Relaxed structures from a DFT study of the aqueous oxidation of the Si-Si bond of SiH-Si under the dimer of a nine-atom cage cut from Si(100) and capped with H (a cluster model of silicon) by H2O2; 3 further explicit waters

They can include metastable forms and fragments. Learned potentials proposed many of the starting structures.

The reactants' complex (22 H, 5 O and 9 Si atoms, singlet), relaxed in B3LYP-D4 in a continuum of water:
36
pbc="F F F"
Si 0.792 2.336 2.789
Si -0.743 1.015 3.981
Si -2.702 0.723 2.709
Si -2.228 -0.118 0.561
Si -0.661 1.307 -0.452
Si 1.214 0.961 0.926
Si 1.004 -1.254 1.749
Si 0.455 -1.004 4.026
Si -0.971 -2.089 0.782
O 2.026 -1.227 -1.546
O 1.838 -2.309 -2.484
O 2.388 0.853 -3.217
O -0.029 0.697 -4.588
O -0.625 -1.76 -3.426
H 2.011 2.55 3.619
H 0.257 3.668 2.398
H -1.08 1.55 5.331
H -3.41 2.028 2.583
H -3.615 -0.214 3.423
H -3.487 -0.287 -0.218
H -0.433 0.92 -1.866
H -1.092 2.733 -0.424
H 2.517 1.237 0.263
H 2.203 -2.104 1.523
H -0.335 -2.153 4.546
H 1.666 -0.85 4.881
H -0.746 -2.716 -0.547
H -1.629 -3.093 1.663
H 2.221 -0.454 -2.145
H 0.904 -2.162 -2.801
H 1.572 0.843 -3.769
H 3.118 0.736 -3.844
H -0.021 0.71 -5.558
H -0.623 1.42 -4.329
H -1.257 -1.62 -2.704
H -0.5 -0.873 -3.834

The products' complex (22 H, 5 O and 9 Si atoms, singlet), relaxed in B3LYP-D4 in a continuum of water:
36
pbc="F F F"
Si -1.358 -1.976 2.591
Si -1.419 -3.477 0.782
Si 0.776 -3.867 0.04
Si 1.899 -1.874 -0.503
Si 1.708 -0.322 1.248
Si -0.603 -0.005 1.55
Si -1.584 -0.064 -0.606
Si -2.583 -2.196 -0.804
Si 0.896 -0.787 -2.334
O -0.392 0.112 -1.771
O 2.344 3.361 -0.824
O -0.047 2.936 -2.144
O -1.368 3.906 0.063
O 0.963 3.868 1.507
H -2.722 -1.806 3.163
H -0.442 -2.413 3.679
H -2.086 -4.769 1.103
H 0.754 -4.755 -1.155
H 1.535 -4.567 1.114
H 3.319 -2.181 -0.834
H 2.387 0.944 0.864
H 2.332 -0.824 2.503
H -0.91 1.234 2.314
H -2.545 1.044 -0.829
H -2.489 -2.723 -2.192
H -4.017 -2.101 -0.417
H 0.401 -1.735 -3.365
H 1.832 0.171 -2.971
H -0.178 1.969 -2.137
H 2.832 2.528 -0.742
H -0.986 3.53 -0.771
H 0.849 3.063 -1.746
H -2.064 3.286 0.327
H 0.065 3.85 1.091
H 0.964 3.133 2.139
H 1.938 3.505 0.067

An intermediate (22 H, 5 O and 9 Si atoms, singlet), relaxed in B3LYP-D4 in a continuum of water:
36
pbc="F F F"
Si 3.866 -0.96 -0.855
Si 2.219 -2.256 -1.913
Si 1.264 -1.002 -3.656
Si 0.326 0.984 -2.811
Si 2.134 2.184 -1.93
Si 2.583 0.842 -0.055
Si 0.482 -0.102 0.503
Si 0.624 -2.351 -0.195
Si -1.224 0.822 -0.866
O -3.704 1.165 0.486
O -2.326 0.757 0.74
O -2.031 -0.272 4.254
O -2.589 -1.492 2.147
O -1.8 1.911 3.073
H 4.501 -1.729 0.253
H 4.951 -0.516 -1.774
H 2.709 -3.59 -2.365
H 0.208 -1.847 -4.293
H 2.3 -0.773 -4.708
H -0.225 1.716 -4.002
H 1.71 3.548 -1.495
H 3.353 2.358 -2.773
H 3.22 1.544 1.096
H 0.25 -0.052 1.975
H -0.69 -2.878 -0.656
H 1.095 -3.233 0.912
H -1.517 2.286 -0.959
H -2.201 -0.075 -1.547
H -3.628 2.134 0.405
H -1.935 1.56 2.142
H -2.315 -0.867 3.426
H -2.773 -0.246 4.884
H -3.499 -1.822 2.087
H -2.538 -0.703 1.531
H -0.892 2.253 3.098
H -1.91 0.7 3.84
